Relaxed point defects in Al2FeLi3O6 (Pna21)

Each is one defect in a periodic cell, named by the atoms that it adds and removes. Nearby atoms may have rearranged, and its site needn't be the most stable one. Unless it was free, the lattice is the bulk crystal's, which may come from another functional.

One O vacancy (Al32Fe16Li48O95), relaxed in r2SCAN+U:
191
Lattice="10.6982 0 0 -16.0472 0 -9.8619 0 18.9251 0" pbc="T T T"
Al -10.257 0.723 -9.851
Fe -12.928 2.32 -9.851
Li -7.511 5.541 -9.852
Al -7.532 8.702 -9.859
Al -15.633 13.447 -9.856
Al -10.284 13.451 -9.853
Al -12.956 14.935 -9.853
Al -7.605 14.935 -9.853
Al -15.6 0.737 -9.847
Fe -7.546 2.321 -9.822
Li -15.6 3.911 -9.84
Al -11.094 5.477 -8.388
O -10.357 0.643 -8.088
O -5.003 0.65 -8.084
O -13.071 8.811 -8.111
O -7.647 8.814 -8.098
O -10.339 13.369 -8.086
O -4.987 13.373 -8.088
O -13.009 15.016 -8.085
O -7.658 15.017 -8.085
O -2.318 2.494 -7.966
O -10.125 4.054 -7.986
O -12.807 5.362 -7.984
O -10.325 6.959 -7.976
O -4.998 6.95 -7.974
O -7.672 2.494 -7.941
O -4.765 4.089 -7.855
O -7.432 5.347 -7.883
O -10.149 10.298 -7.912
O -4.819 10.308 -7.894
O -7.623 11.695 -7.904
O -2.27 11.689 -7.904
O -10.286 16.691 -7.895
O -4.939 16.697 -7.894
O -12.826 18.085 -7.895
O -7.476 18.089 -7.894
Li -11.16 8.61 -7.465
Li -8.482 0.776 -7.412
Li -3.128 0.778 -7.414
Li -11.091 2.377 -7.432
Li -5.725 2.381 -7.401
Al -8.453 3.999 -7.397
Al -3.06 3.997 -7.393
Al -5.754 5.482 -7.351
Li -8.465 7.075 -7.441
Li -3.055 7.099 -7.423
Li -5.793 8.665 -7.393
Al -8.464 10.214 -7.409
Al -3.132 10.229 -7.394
Fe -11.153 11.808 -7.413
Fe -5.814 11.826 -7.404
Li -8.502 13.383 -7.416
Li -3.148 13.382 -7.415
Li -11.17 14.985 -7.411
Li -5.819 14.99 -7.412
Fe -8.474 16.56 -7.4
Fe -3.127 16.559 -7.4
Al -11.143 18.15 -7.387
Al -5.792 18.158 -7.385
O -8.427 3.908 -5.621
O -2.982 3.941 -5.615
O -5.693 5.543 -5.576
O -8.369 10.098 -5.646
O -3.063 10.126 -5.631
O -5.698 18.275 -5.622
O -0.35 18.261 -5.624
O -8.333 7.181 -5.459
O -0.63 8.662 -5.517
O -5.711 11.975 -5.517
O -0.357 11.972 -5.526
O -8.37 16.42 -5.513
O -3.022 16.42 -5.513
O -8.574 0.829 -5.428
O -3.225 0.836 -5.433
O -5.745 2.24 -5.401
O -0.404 2.216 -5.429
O -3.134 7.224 -5.393
O -5.873 8.626 -5.383
O -8.594 13.556 -5.433
O -3.246 13.556 -5.43
O -5.916 14.837 -5.429
O -0.568 14.835 -5.429
Fe -7.571 2.354 -4.96
Li 0.424 10.247 -4.99
Li -4.903 10.268 -4.951
Li -7.637 11.823 -4.969
Li -2.287 11.828 -4.965
Li -4.953 16.54 -4.961
Li 0.396 16.535 -4.959
Al 0.441 0.74 -4.919
Al -4.907 0.755 -4.914
Fe -2.222 2.349 -4.943
Li 0.553 3.757 -4.881
Li -4.879 3.941 -4.891
Li -7.538 5.535 -4.907
Li -2.419 5.575 -4.86
Fe 0.566 7.349 -4.906
Al -7.578 8.687 -4.936
Al -2.269 8.711 -4.939
Al -4.937 13.447 -4.921
Al 0.413 13.443 -4.927
Al -7.607 14.934 -4.923
Al -2.258 14.934 -4.922
Li -7.568 18.121 -4.948
Li -2.224 18.121 -4.948
Fe -4.936 7.097 -4.831
O -5.001 0.642 -3.153
O 0.342 0.648 -3.157
O -2.337 8.814 -3.175
O 2.994 8.815 -3.174
O -4.989 13.373 -3.155
O 0.361 13.372 -3.159
O -2.308 15.016 -3.154
O 3.039 15.016 -3.154
O -2.335 2.489 -3.061
O 3.012 2.499 -3.073
O 0.334 6.952 -3.057
O 0.569 4.087 -2.995
O -2.082 5.337 -2.993
O -4.801 10.31 -2.978
O 0.529 10.305 -3.004
O -2.273 11.692 -2.968
O 3.077 11.692 -2.98
O 0.412 16.695 -2.97
O 5.763 16.689 -2.976
O -2.128 18.088 -2.964
O 3.225 18.086 -2.966
O 5.686 6.932 -2.922
O 5.918 4.107 -2.814
O 3.264 5.363 -2.82
Li -3.129 0.778 -2.476
Li 2.223 0.775 -2.49
Li 4.937 2.349 -2.498
Li -0.405 2.353 -2.473
Al -0.397 5.487 -2.453
Li -3.015 7.102 -2.463
Li 2.255 7.115 -2.495
Li -0.457 8.677 -2.489
Li 4.85 8.718 -2.484
Al -3.122 10.223 -2.461
Al 2.208 10.233 -2.475
Fe -0.46 11.82 -2.481
Fe 4.887 11.819 -2.476
Li -3.151 13.384 -2.482
Li 2.199 13.384 -2.486
Li -0.469 14.989 -2.482
Li 4.879 14.988 -2.481
Fe -3.126 16.559 -2.471
Fe 2.223 16.56 -2.471
Al 4.909 18.145 -2.458
Al -0.444 18.152 -2.455
Al -3.058 3.971 -2.428
Al 2.251 3.962 -2.441
Al 4.934 5.479 -2.234
O 2.259 3.836 -0.681
O 7.735 3.88 -0.67
O -0.321 5.534 -0.69
O 7.678 10.099 -0.698
O 2.264 10.152 -0.71
O 5.01 18.238 -0.695
O -0.348 18.258 -0.692
O 4.714 8.771 -0.574
O -0.362 11.979 -0.594
O 4.99 11.985 -0.593
O 2.325 16.417 -0.584
O 7.677 16.418 -0.584
O 2.13 0.801 -0.496
O 7.477 0.826 -0.486
O -0.4 2.204 -0.492
O 4.921 2.17 -0.52
O 7.796 7.202 -0.549
O 2.233 7.262 -0.523
O -0.498 8.674 -0.505
O 2.104 13.557 -0.502
O 7.454 13.557 -0.498
O -0.566 14.839 -0.498
O 4.783 14.841 -0.496
O 4.932 5.456 -0.405
Fe 5.938 7.385 -0.153
Li 5.919 3.743 -0.141
Li 2.928 5.54 -0.12
Fe 0.432 7.123 0
Al 3.074 8.743 -0.015
Li 0.448 10.284 -0.014
Li 5.776 10.279 -0.028
Li 3.061 11.833 -0.038
Li 8.413 11.83 -0.033
Li 0.397 16.537 -0.025
Li 5.749 16.53 -0.024
Li 3.134 18.107 -0.019
Li 8.48 18.115 -0.017
